Relaxed structures: P42/mnm SnO2(100) on P3121 GaPO4(0001)

5 cells of SnO2(100) on 4 of GaPO4(0001), with [010] along [1-210]; the film is strained by +4.7% and +1.9% in the plane and −3.8% along its normal. The learned potential PET-MAD placed the film on the substrate, for up to three pairs of terminations. DFT then relaxed up to 6 Å on each side of the interface, with the rest of the substrate held and the rest of the film rigid, and the same atoms of each slab alone.

The interface (24 Ga, 176 O, 24 P and 40 Sn atoms), relaxed in r2SCAN+rVV10:
264
Lattice="2.4212 4.1936 0 -14.527 8.3872 0 0 0 53.76" pbc="T T F"
O -1.464 2.099 6.785
O -8.727 6.293 6.785
O -3.895 6.525 7.038
O -11.158 10.719 7.038
O 0.728 1.826 8.067
P -0.837 1.949 8.084
O -6.536 6.019 8.067
P -8.1 6.142 8.084
Ga -5.223 7.281 8.053
Ga -12.487 11.475 8.053
O -1.665 5.71 8.153
P -3.115 5.874 8.244
O -8.928 9.904 8.153
P -10.378 10.068 8.244
O -3.901 4.631 8.709
O 1.206 4.619 8.725
O -11.164 8.825 8.709
O -6.058 8.813 8.725
O -1.217 2.87 9.269
O -3.678 7.025 9.346
O -8.481 7.063 9.269
O -10.942 11.219 9.346
Ga -0.253 4.249 9.963
Ga -7.517 8.442 9.963
Ga -5.021 4.179 10.054
Ga -12.284 8.373 10.054
O -6.046 5.518 10.737
O -1.23 5.543 10.737
O -13.31 9.712 10.737
O -8.493 9.737 10.737
O 0.737 3.635 11.442
O -6.526 7.829 11.442
O -4.097 3.656 11.536
O -11.36 7.85 11.536
P -3.514 2.301 11.924
P 1.329 2.301 11.924
P -10.777 6.495 11.924
P -5.935 6.495 11.924
O -2.047 2.497 12.317
O -9.31 6.691 12.317
O -4.468 6.691 12.317
O -11.732 10.884 12.317
O 0.598 1.702 13.13
O -6.666 5.895 13.13
O -1.823 5.895 13.13
O -9.087 10.089 13.13
Ga -1.096 1.898 13.763
Ga -8.36 6.092 13.763
Ga -3.517 6.092 13.763
Ga -10.781 10.286 13.763
O -4.194 4.527 14.396
O 0.649 4.527 14.396
O -11.457 8.72 14.396
O -6.615 8.72 14.396
O -1.139 3.021 15.209
O -8.403 7.215 15.209
O -3.56 7.215 15.209
O -10.824 11.409 15.209
P -5.078 4.194 15.602
P -0.236 4.194 15.602
P -12.342 8.387 15.602
P -7.499 8.387 15.602
O -5.982 5.366 15.994
O -1.139 5.366 15.994
O -13.245 9.559 15.994
O -8.403 9.559 15.994
O -4.194 3.86 16.807
O 0.649 3.86 16.807
O -11.457 8.054 16.807
O -6.615 8.054 16.807
Ga -3.517 2.295 17.44
Ga 1.325 2.295 17.44
Ga -10.781 6.489 17.44
Ga -5.938 6.489 17.44
O -1.823 2.492 18.073
O -9.087 6.685 18.073
O -4.245 6.685 18.073
O -11.508 10.879 18.073
O 0.374 1.696 18.886
O -6.889 5.89 18.886
O -2.047 5.89 18.886
O -9.31 10.083 18.886
P -1.093 1.893 19.279
P -8.356 6.086 19.279
P -3.514 6.086 19.279
P -10.777 10.28 19.279
O -4.077 4.718 19.672
O 0.765 4.718 19.672
O -11.341 8.911 19.672
O -6.498 8.911 19.672
O -1.246 2.825 20.485
O -8.51 7.019 20.485
O -3.667 7.018 20.485
O -10.931 11.212 20.485
Ga -5.072 4.194 21.117
Ga -0.229 4.194 21.117
Ga -12.335 8.387 21.117
Ga -7.493 8.387 21.117
O -6.089 5.562 21.75
O -1.246 5.562 21.75
O -13.352 9.756 21.75
O -8.51 9.756 21.75
O -4.077 3.67 22.563
O 0.765 3.67 22.563
O -11.341 7.863 22.563
O -6.498 7.863 22.563
P -3.574 2.279 22.973
P -10.804 6.476 22.996
P -5.982 6.484 22.971
P -13.195 10.689 22.954
O -11.757 11.011 23.328
O -2.105 2.429 23.445
O -4.524 6.725 23.387
O -9.36 6.565 23.539
O -1.904 5.813 24.126
O -6.765 5.884 24.136
O 0.575 1.688 24.158
O -9.22 10.116 24.151
Ga -1.13 1.574 24.704
Ga -3.618 5.955 24.765
Ga -10.787 10.694 24.851
O -4.504 4.399 25.037
Ga -8.367 5.878 24.974
O -11.592 9.15 25.235
O 0.778 4.233 25.597
O -6.576 8.533 25.795
O -1.278 2.845 26.204
O -13.284 7.708 26.232
O -3.393 6.899 26.299
P -5.244 4.144 26.39
O -8.285 6.901 26.545
P -11.918 8.399 26.513
O -10.88 7.276 26.59
P -0.258 3.991 26.711
O -6.245 5.149 26.771
O -1.151 5.241 26.827
P -7.215 7.934 27.06
Ga -2.883 2.651 27.327
O -3.968 4.068 27.348
O -11.934 9.389 27.674
O -8.118 8.975 27.794
O 0.294 3.591 28.043
Ga -9.957 6.534 27.967
O -6.193 7.404 28.064
O -2.402 2.834 29.044
O 0.324 0.987 29.198
O -8.527 6.338 29.178
O -5.463 4.395 29.335
O -10.895 7.562 29.271
Sn -6.464 6.081 29.68
Sn -12.272 9.251 29.715
Sn -0.473 2.689 29.882
Sn -3.559 4.429 29.986
Sn -9.224 7.875 30.381
O -1.513 4.512 30.619
O -4.376 6.26 30.611
O 1.472 2.774 30.654
O -7.24 7.854 30.744
O -10.268 9.604 30.653
O -7.134 4.966 31.339
O -12.85 8.192 31.344
O -1.322 1.537 31.361
O -4.139 3.162 31.406
O -10.002 6.522 31.603
Sn 2.112 4.043 32.104
Sn -3.7 7.437 32.102
Sn -0.816 5.662 32.203
Sn -6.558 9.033 32.247
Sn -9.574 10.734 32.237
O -8.633 8.935 32.927
O 0.166 3.998 33.011
O -2.762 5.694 33.014
O -5.605 7.393 33.071
O -11.464 10.761 33.069
O 0.419 1.096 33.566
O -2.495 2.763 33.614
O -5.398 4.468 33.566
O -11.229 7.799 33.636
O -8.3 6.112 33.66
Sn -0.572 2.746 34.46
Sn -3.477 4.423 34.46
Sn -6.383 6.101 34.46
Sn -9.288 7.778 34.46
Sn -12.194 9.456 34.46
O 1.339 2.704 35.358
O -1.567 4.382 35.358
O -4.472 6.059 35.358
O -7.378 7.737 35.358
O -10.283 9.414 35.358
O -1.324 1.446 35.848
O -4.229 3.124 35.848
O -7.135 4.801 35.848
O -10.04 6.478 35.848
O -12.946 8.156 35.848
Sn 2.092 4.003 36.745
Sn -0.814 5.681 36.745
Sn -3.719 7.358 36.745
Sn -6.625 9.036 36.745
Sn -9.53 10.713 36.745
O 0.181 4.044 37.642
O -2.725 5.722 37.642
O -5.63 7.399 37.642
O -8.536 9.077 37.642
O -11.441 10.754 37.642
O 0.422 1.109 38.133
O -2.483 2.786 38.133
O -5.388 4.464 38.133
O -8.294 6.141 38.133
O -11.199 7.819 38.133
Sn -0.572 2.746 39.03
Sn -3.477 4.423 39.03
Sn -6.383 6.101 39.03
Sn -9.288 7.778 39.03
Sn -12.194 9.456 39.03
O 1.339 2.704 39.928
O -1.567 4.382 39.928
O -4.472 6.059 39.928
O -7.378 7.737 39.928
O -10.283 9.414 39.928
O -1.324 1.446 40.418
O -4.229 3.124 40.418
O -7.135 4.801 40.418
O -10.04 6.478 40.418
O -12.946 8.156 40.418
Sn 2.092 4.003 41.316
Sn -0.814 5.681 41.316
Sn -3.719 7.358 41.316
Sn -6.625 9.036 41.316
Sn -9.53 10.713 41.316
O 0.183 4.052 42.212
O -2.723 5.73 42.212
O -5.628 7.407 42.212
O -8.534 9.085 42.212
O -11.439 10.762 42.212
O 0.421 1.112 42.703
O -2.485 2.789 42.703
O -5.39 4.467 42.703
O -8.296 6.144 42.703
O -11.201 7.822 42.703
Sn -0.571 2.749 43.594
Sn -3.476 4.426 43.594
Sn -6.382 6.104 43.594
Sn -9.287 7.781 43.594
Sn -12.193 9.459 43.594
O 1.35 2.72 44.478
O -1.556 4.397 44.478
O -4.461 6.075 44.478
O -7.367 7.752 44.478
O -10.272 9.43 44.478
O -1.264 1.541 45.059
O -4.169 3.218 45.059
O -7.075 4.896 45.059
O -9.98 6.573 45.059
O -12.885 8.251 45.059
Sn 2.059 3.943 45.919
Sn -0.847 5.621 45.919
Sn -3.752 7.298 45.919
Sn -6.657 8.976 45.919
Sn -9.563 10.653 45.919
O 0.32 4.285 46.919
O -2.586 5.962 46.919
O -5.491 7.639 46.919
O -8.396 9.317 46.919
O -11.302 10.994 46.919

The strained slab of P42/mnm SnO2(100) alone (80 O and 40 Sn atoms), relaxed in r2SCAN+rVV10:
120
Lattice="2.4212 4.1936 0 -14.527 8.3872 0 0 0 32" pbc="T T F"
O 0.535 1.344 6.983
O -2.37 3.022 6.982
O -5.275 4.699 6.982
O -8.181 6.377 6.982
O -11.086 8.053 6.983
Sn -0.625 2.689 7.978
Sn -3.531 4.366 7.979
Sn -6.436 6.044 7.978
Sn -9.341 7.721 7.979
Sn -12.247 9.399 7.979
O 1.38 2.808 8.837
O -1.525 4.486 8.837
O -4.43 6.163 8.837
O -7.335 7.84 8.837
O -10.242 9.518 8.837
O -1.329 1.469 9.416
O -4.234 3.147 9.417
O -7.14 4.825 9.416
O -10.045 6.503 9.416
O -12.95 8.18 9.416
Sn 2.076 4.012 10.302
Sn -0.83 5.689 10.302
Sn -3.736 7.367 10.302
Sn -6.641 9.045 10.302
Sn -9.546 10.722 10.302
O 0.163 4.053 11.19
O -2.743 5.731 11.19
O -5.649 7.409 11.19
O -8.554 9.086 11.191
O -11.459 10.763 11.19
O 0.408 1.124 11.677
O -2.498 2.801 11.678
O -5.403 4.478 11.677
O -8.308 6.156 11.677
O -11.213 7.834 11.677
Sn -0.588 2.753 12.572
Sn -3.493 4.431 12.572
Sn -6.399 6.108 12.572
Sn -9.304 7.786 12.572
Sn -12.21 9.463 12.572
O 1.323 2.711 13.47
O -1.583 4.389 13.47
O -4.488 6.066 13.47
O -7.394 7.744 13.47
O -10.299 9.421 13.47
O -1.34 1.453 13.96
O -4.245 3.131 13.96
O -7.151 4.808 13.96
O -10.056 6.486 13.96
O -12.962 8.163 13.96
Sn 2.076 4.011 14.858
Sn -0.83 5.688 14.858
Sn -3.735 7.365 14.858
Sn -6.64 9.043 14.858
Sn -9.546 10.72 14.858
O 0.165 4.052 15.755
O -2.741 5.729 15.755
O -5.646 7.406 15.755
O -8.552 9.084 15.755
O -11.457 10.761 15.755
O 0.407 1.116 16.246
O -2.499 2.794 16.246
O -5.404 4.471 16.246
O -8.31 6.149 16.246
O -11.215 7.826 16.246
Sn -0.588 2.753 17.143
Sn -3.493 4.431 17.143
Sn -6.399 6.108 17.143
Sn -9.304 7.786 17.143
Sn -12.21 9.463 17.143
O 1.323 2.711 18.041
O -1.583 4.389 18.041
O -4.488 6.066 18.041
O -7.394 7.744 18.041
O -10.299 9.421 18.041
O -1.34 1.453 18.531
O -4.245 3.131 18.531
O -7.151 4.808 18.531
O -10.056 6.486 18.531
O -12.962 8.163 18.531
Sn 2.076 4.011 19.428
Sn -0.83 5.688 19.428
Sn -3.735 7.365 19.428
Sn -6.64 9.043 19.428
Sn -9.546 10.72 19.428
O 0.167 4.06 20.324
O -2.739 5.737 20.324
O -5.644 7.415 20.324
O -8.55 9.092 20.324
O -11.455 10.769 20.324
O 0.405 1.119 20.816
O -2.501 2.796 20.816
O -5.406 4.474 20.816
O -8.312 6.151 20.816
O -11.217 7.829 20.816
Sn -0.587 2.756 21.706
Sn -3.492 4.434 21.706
Sn -6.398 6.111 21.706
Sn -9.303 7.788 21.706
Sn -12.209 9.466 21.706
O 1.334 2.727 22.591
O -1.572 4.405 22.591
O -4.477 6.082 22.591
O -7.383 7.76 22.591
O -10.288 9.437 22.591
O -1.28 1.548 23.171
O -4.185 3.226 23.171
O -7.09 4.903 23.171
O -9.996 6.58 23.171
O -12.901 8.258 23.171
Sn 2.043 3.951 24.032
Sn -0.863 5.628 24.032
Sn -3.768 7.305 24.032
Sn -6.673 8.983 24.032
Sn -9.579 10.66 24.032
O 0.304 4.292 25.032
O -2.602 5.969 25.032
O -5.507 7.647 25.032
O -8.412 9.324 25.032
O -11.318 11.002 25.032
